Relaxed crystal structures

CrTiF6 (I4/mmm), relaxed in r2SCAN+U:
{"group": "I4/mmm", "cell": {"a": 5.491, "c": 8.235}, "sites": [["Cr", "2a", 0, 0, 0], ["Ti", "2b", 0, 0, 0.5], ["F", "4e", 0, 0, 0.2755], ["F", "8h", 0.2563, 0.2563, 0]]}

Cr8Ti7SnF48 (I4/mmm), relaxed in r2SCAN+U:
{"group": "I4/mmm", "cell": {"a": 11.023, "c": 16.497}, "sites": [["Cr", "4d", 0, 0.5, 0.25], ["Cr", "4e", 0, 0, 0.2475], ["Cr", "8h", 0.247, 0.247, 0], ["Ti", "2a", 0, 0, 0], ["Ti", "4c", 0, 0.5, 0], ["Ti", "8f", 0.25, 0.25, 0.25], ["Sn", "2b", 0, 0, 0.5], ["F", "4e", 0, 0, 0.1121], ["F", "4e", 0, 0, 0.3821], ["F", "8g", 0, 0.5, 0.1122], ["F", "8h", 0.1208, 0.1208, 0], ["F", "8h", 0.3732, 0.3732, 0], ["F", "16k", 0.1283, 0.6283, 0.25], ["F", "16l", 0.1207, 0.3776, 0], ["F", "16m", 0.1283, 0.1283, 0.2479], ["F", "16m", 0.2481, 0.2481, 0.3621]]}

YCr8Ti7F48 (P-1), relaxed in r2SCAN+U:
{"group": "P-1", "cell": {"a": 10.278, "b": 10.555, "c": 10.629, "alpha": 90.06, "beta": 118.89, "gamma": 119.11}, "sites": [["Y", "1a", 0, 0, 0], ["Cr", "2i", 0.0008, 0.2552, 0.7438], ["Cr", "2i", 0.0007, 0.2576, 0.2555], ["Cr", "2i", 0.4903, 0.7476, 0.7461], ["Cr", "2i", 0.4994, 0.2488, 0.7494], ["Ti", "1b", 0, 0, 0.5], ["Ti", "1c", 0, 0.5, 0], ["Ti", "1d", 0.5, 0, 0], ["Ti", "1e", 0.5, 0.5, 0], ["Ti", "1f", 0.5, 0, 0.5], ["Ti", "1g", 0, 0.5, 0.5], ["Ti", "1h", 0.5, 0.5, 0.5], ["F", "2i", 0.038, 0.3627, 0.9166], ["F", "2i", 0.0473, 0.8653, 0.4277], ["F", "2i", 0.0485, 0.1232, 0.8493], ["F", "2i", 0.0481, 0.6125, 0.3618], ["F", "2i", 0.0597, 0.1395, 0.3849], ["F", "2i", 0.0625, 0.6305, 0.8762], ["F", "2i", 0.0617, 0.6833, 0.6238], ["F", "2i", 0.0629, 0.1967, 0.1378], ["F", "2i", 0.2422, 0.4292, 0.3823], ["F", "2i", 0.2437, 0.9187, 0.8729], ["F", "2i", 0.2482, 0.3854, 0.8195], ["F", "2i", 0.2496, 0.6243, 0.1719], ["F", "2i", 0.2498, 0.8763, 0.3309], ["F", "2i", 0.2507, 0.5712, 0.6298], ["F", "2i", 0.253, 0.1283, 0.6774], ["F", "2i", 0.2764, 0.0746, 0.1392], ["F", "2i", 0.4261, 0.8574, 0.6099], ["F", "2i", 0.435, 0.3538, 0.1119], ["F", "2i", 0.4383, 0.8193, 0.8708], ["F", "2i", 0.4478, 0.3237, 0.3683], ["F", "2i", 0.4526, 0.1338, 0.5783], ["F", "2i", 0.456, 0.6279, 0.0819], ["F", "2i", 0.4606, 0.8842, 0.1408], ["F", "2i", 0.4669, 0.3878, 0.6382]]}

Cr8ZrTi7F48 (I4/mmm), relaxed in r2SCAN+U:
{"group": "I4/mmm", "cell": {"a": 11.039, "c": 16.54}, "sites": [["Cr", "4d", 0, 0.5, 0.25], ["Cr", "4e", 0, 0, 0.2539], ["Cr", "8h", 0.2539, 0.2539, 0], ["Zr", "2a", 0, 0, 0], ["Ti", "2b", 0, 0, 0.5], ["Ti", "4c", 0, 0.5, 0], ["Ti", "8f", 0.25, 0.25, 0.25], ["F", "4e", 0, 0, 0.1198], ["F", "4e", 0, 0, 0.3884], ["F", "8g", 0, 0.5, 0.112], ["F", "8h", 0.1287, 0.1287, 0], ["F", "8h", 0.3794, 0.3794, 0], ["F", "16k", 0.1284, 0.6284, 0.25], ["F", "16l", 0.1223, 0.3796, 0], ["F", "16m", 0.1286, 0.1286, 0.2532], ["F", "16m", 0.2471, 0.2471, 0.1381]]}

Cr8HfTi7F48 (I4/mmm), relaxed in r2SCAN+U:
{"group": "I4/mmm", "cell": {"a": 11.034, "c": 16.538}, "sites": [["Cr", "4d", 0, 0.5, 0.25], ["Cr", "4e", 0, 0, 0.2536], ["Cr", "8h", 0.2536, 0.2536, 0], ["Hf", "2a", 0, 0, 0], ["Ti", "2b", 0, 0, 0.5], ["Ti", "4c", 0, 0.5, 0], ["Ti", "8f", 0.25, 0.25, 0.25], ["F", "4e", 0, 0, 0.1193], ["F", "4e", 0, 0, 0.3884], ["F", "8g", 0, 0.5, 0.1119], ["F", "8h", 0.1279, 0.1279, 0], ["F", "8h", 0.3792, 0.3792, 0], ["F", "16k", 0.1283, 0.6283, 0.25], ["F", "16l", 0.1222, 0.3794, 0], ["F", "16m", 0.1286, 0.1286, 0.2534], ["F", "16m", 0.2468, 0.2468, 0.1381]]}

GaCr8Ti7F48 (I4/mmm), relaxed in r2SCAN+U:
{"group": "I4/mmm", "cell": {"a": 10.963, "c": 16.134}, "sites": [["Ga", "2a", 0, 0, 0], ["Cr", "4d", 0, 0.5, 0.25], ["Cr", "4e", 0, 0, 0.2443], ["Cr", "8h", 0.2479, 0.2479, 0], ["Ti", "2b", 0, 0, 0.5], ["Ti", "4c", 0, 0.5, 0], ["Ti", "8f", 0.25, 0.25, 0.25], ["F", "4e", 0, 0, 0.1143], ["F", "4e", 0, 0, 0.3849], ["F", "8g", 0, 0.5, 0.1147], ["F", "8h", 0.1239, 0.1239, 0], ["F", "8h", 0.3775, 0.3775, 0], ["F", "16k", 0.1283, 0.6283, 0.25], ["F", "16l", 0.122, 0.3788, 0], ["F", "16m", 0.1282, 0.1282, 0.247], ["F", "16m", 0.2455, 0.2455, 0.3652]]}
